Computed properties of CuV2F12 (P-1)

The starting structure is a guess, made by putting other elements into another crystal's structure, and relaxing or resizing it with learned potentials.

How was it computed?
r2SCAN+D3(BJ): meta-GGA DFT (our DFT code), gave the structure
HSE06+D3(BJ): hybrid DFT (our DFT code), at the r2SCAN+D3(BJ) geometry
rVV10: plane-wave DFT (our DFT code), relaxed for itself

Computing times, on virtual CPUs of a shared AMD EPYC server
Method | k-points | One run
r2SCAN+D3(BJ) (our DFT code) | 6×6×3 | 2.1 min on 2 CPUs
r2SCAN+D3(BJ) (VASP) | 6×6×3 | not given
rVV10 (our DFT code) | 6×6×3 | 2.3 min on 1 CPU
r2SCAN+D3(BJ)-ATM (our DFT code) | 6×6×3 | 1.7 min on 4 CPUs
HSE06+D3(BJ) (our DFT code) | 3×3×2 | 2.1 min on 1 CPU
PBEsol+DMFT (w2dynamics) | 8×8×4 | not given
One run is the wall time to compute the 15-atom cell from scratch, at fixed geometry with those k-points, plus any analysis of its bands, orbitals and charges, which differs between methods. DMFT's k-points and times are for primitive cells, which can have fewer atoms, and one run covers its bands and all the iterations of its loop.

The spins were started parallel, and another order may lie lower.

Where are the atoms?
The crystal is triclinic (P-1). Its primitive cell in POSCAR format:
CuV2F12
1.0
4.8802 0.0327 0.0051
2.3266 4.5992 0.0078
0.2872 2.2021 8.222
F V Cu
12 2 1
Direct
0.1678 0.2697 0.2778
0.8322 0.7303 0.7222
0.1903 0.2538 0.9293
0.8097 0.7462 0.0707
0.2097 0.2688 0.6316
0.7903 0.7312 0.3684
0.2513 0.7388 0.8714
0.7487 0.2612 0.1286
0.2844 0.7382 0.5671
0.7156 0.2618 0.4329
0.3662 0.7126 0.2092
0.6338 0.2874 0.7908
0.2276 0.509 0.7335
0.7724 0.491 0.2665
0 0 0

What does the calculation predict?
Band gap (eV): r2SCAN+D3(BJ) gives 1.15, HSE06+D3(BJ) gives 3.56, rVV10 gives 0.74
Formation energy (eV/atom): r2SCAN+D3(BJ) gives −2.700, rVV10 gives −2.587
Spin moment per atom (μB): r2SCAN+D3(BJ) gives 0.07, HSE06+D3(BJ) gives 0.07, rVV10 gives 0.07
Volume per atom (Å³): r2SCAN+D3(BJ) gives 12.26, rVV10 gives 12.62

In r2SCAN+D3(BJ) the valence edge is mainly Cu d; the conduction edge is mainly V d and Cu d. Dynamical mean-field theory (PBEsol+DMFT in w2dynamics; U = 9.4 eV and J = 0.98 eV on Cu d; a static U of 12 eV on F p) describes the paramagnet at 600 K. Such results depend on U and J, and a gap is typically 0.6 eV off. The paramagnet is an insulator, whose states are 72% Cu d just below the gap and 0% just above. It has a gap of about 2.0 eV and unscreened d moments of up to 1.0 μB.

What is known of its stability?
At 0 K, rVV10 finds no imaginary vibration at the zone centre.